Relaxed structures: Im-3m Ta(100) on Fm-3m CdF2(111)

6 cells of Ta(100) on 5 of CdF2(111), with [010] along [1-21]; the film is strained by +0.0% and −3.8% in the plane and +2.9% along its normal. The learned potential PET-MAD placed the film on the substrate, for up to three pairs of terminations. DFT then relaxed up to 6 Å on each side of the interface, with the rest of the substrate held and the rest of the film rigid, and the same atoms of each slab alone.

The interface (Cd30F60Ta42), relaxed in r2SCAN+rVV10:
132
Lattice="0 6.5872 0 -9.5078 -3.2936 0 0 0 43.2" pbc="T T F"
F -9.506 -3.29 7.011
F -7.605 0.004 7.011
F -3.802 0.004 7.011
F -5.703 3.297 7.011
F -1.9 3.297 7.011
Cd -7.603 -2.194 7.79
Cd -9.504 1.1 7.79
Cd -5.701 1.1 7.79
Cd -1.898 1.1 7.79
Cd -3.8 4.394 7.79
F -9.506 -1.096 8.585
F -5.703 -1.096 8.585
F -7.604 2.197 8.585
F -3.801 2.197 8.585
F -1.899 5.491 8.585
F -7.605 -2.195 10.129
F -9.507 1.099 10.129
F -5.704 1.099 10.129
F -1.9 1.099 10.129
F -3.802 4.393 10.129
Cd -5.704 -1.098 10.892
Cd -7.606 2.196 10.892
Cd -3.803 2.196 10.892
Cd 0.001 2.196 10.892
Cd -1.901 5.489 10.892
F -7.607 0 11.674
F -3.803 0 11.674
F 0 0 11.674
F -5.705 3.293 11.674
F -1.902 3.293 11.674
F -5.705 -1.098 13.213
F -7.606 2.196 13.213
F -3.803 2.196 13.213
F 0 2.196 13.213
F -1.902 5.489 13.213
Cd -7.606 0 13.99
Cd -3.803 0 13.99
Cd 0 0 13.99
Cd -5.705 3.294 13.99
Cd -1.902 3.294 13.99
F -7.606 -2.196 14.766
F -5.705 1.098 14.766
F -1.902 1.098 14.766
F -3.803 4.391 14.766
F 0 4.391 14.766
F -7.606 0 16.319
F -3.803 0 16.319
F 0 0 16.319
F -5.705 3.294 16.319
F -1.902 3.294 16.319
Cd -7.606 -2.196 17.095
Cd -5.705 1.098 17.095
Cd -1.902 1.098 17.095
Cd -3.803 4.391 17.095
Cd 0 4.391 17.095
F -5.705 -1.098 17.871
F -7.606 2.196 17.871
F -3.803 2.196 17.871
F 0 2.196 17.871
F -1.902 5.489 17.871
F -7.622 -2.219 19.41
F -5.703 1.124 19.427
F -1.903 1.106 19.423
F -3.786 4.368 19.414
F -0.004 4.394 19.424
Cd -5.705 -1.157 20.115
Cd -7.621 2.235 20.189
Cd -3.792 2.236 20.196
Cd -0.062 2.176 20.217
Cd -1.842 5.47 20.217
F -7.608 -0.029 20.808
F -3.801 -0.025 20.814
F -0.02 0.027 21.048
F -5.708 3.279 21.056
F -1.885 3.321 21.069
F -5.701 -1.103 22.447
F -7.686 2.131 22.516
F -3.751 2.142 22.537
F -9.462 -1.066 22.6
F -1.933 5.536 22.598
Cd -7.541 0.021 22.999
Cd -3.861 0.026 23.003
Cd -5.726 3.173 23.498
Cd -0.002 0.096 23.638
Cd -1.895 3.393 23.636
F -7.254 -1.448 24.702
F -5.69 0.507 24.654
F -4.144 5.122 24.688
F -8.864 0.496 24.757
F -2.532 0.486 24.762
Ta -8.786 -1.273 26.234
Ta -5.69 -1.245 26.207
Ta -2.62 5.304 26.227
Ta -5.749 1.906 26.265
Ta -8.809 1.985 26.274
Ta -2.482 1.974 26.29
Ta -0.916 0.36 27.91
Ta -4.124 3.632 27.902
Ta -7.259 3.65 27.932
Ta -0.945 3.665 27.914
Ta -7.275 0.345 27.983
Ta -4.11 0.35 27.966
Ta -8.867 -1.295 29.593
Ta -5.682 -1.305 29.612
Ta -8.872 2.012 29.589
Ta -5.686 2.013 29.607
Ta -2.513 2.009 29.575
Ta -2.523 5.292 29.58
Ta -7.276 0.353 31.285
Ta -4.107 0.352 31.285
Ta -0.938 0.352 31.285
Ta -7.276 3.646 31.285
Ta -4.107 3.646 31.285
Ta -0.938 3.646 31.285
Ta -8.863 -1.296 33
Ta -5.694 -1.296 33
Ta -8.863 1.998 33
Ta -5.694 1.998 33
Ta -2.524 1.998 33
Ta -2.524 5.291 33
Ta -7.279 0.351 34.696
Ta -4.11 0.351 34.696
Ta -0.941 0.351 34.696
Ta -7.279 3.645 34.696
Ta -4.11 3.645 34.696
Ta -0.941 3.645 34.696
Ta -8.866 -1.294 36.2
Ta -5.697 -1.294 36.2
Ta -8.866 2 36.2
Ta -5.697 2 36.2
Ta -2.527 2 36.2
Ta -2.527 5.293 36.2

The strained slab of Im-3m Ta(100) alone (Ta42), relaxed in r2SCAN+rVV10:
42
Lattice="0 6.5872 0 -9.5078 -3.2936 0 0 0 23.04" pbc="T T F"
Ta -8.863 -1.297 6.606
Ta -5.694 -1.297 6.606
Ta -8.863 1.997 6.606
Ta -5.694 1.997 6.606
Ta -2.524 1.997 6.606
Ta -2.524 5.29 6.606
Ta -7.277 0.349 8.126
Ta -4.108 0.349 8.126
Ta -0.939 0.349 8.126
Ta -7.277 3.643 8.126
Ta -4.108 3.643 8.126
Ta -0.939 3.643 8.126
Ta -8.861 -1.298 9.795
Ta -5.692 -1.298 9.795
Ta -8.861 1.996 9.795
Ta -5.692 1.996 9.795
Ta -2.522 1.996 9.795
Ta -2.522 5.289 9.795
Ta -7.276 0.349 11.517
Ta -4.107 0.349 11.517
Ta -0.938 0.349 11.517
Ta -7.276 3.642 11.517
Ta -4.107 3.642 11.517
Ta -0.938 3.642 11.517
Ta -8.863 -1.3 13.232
Ta -5.694 -1.3 13.232
Ta -8.863 1.994 13.232
Ta -5.694 1.994 13.232
Ta -2.525 1.994 13.232
Ta -2.525 5.288 13.232
Ta -7.279 0.347 14.928
Ta -4.11 0.347 14.928
Ta -0.941 0.347 14.928
Ta -7.279 3.641 14.928
Ta -4.11 3.641 14.928
Ta -0.941 3.641 14.928
Ta -8.866 -1.298 16.432
Ta -5.697 -1.298 16.432
Ta -8.866 1.996 16.432
Ta -5.697 1.996 16.432
Ta -2.527 1.996 16.432
Ta -2.527 5.29 16.432
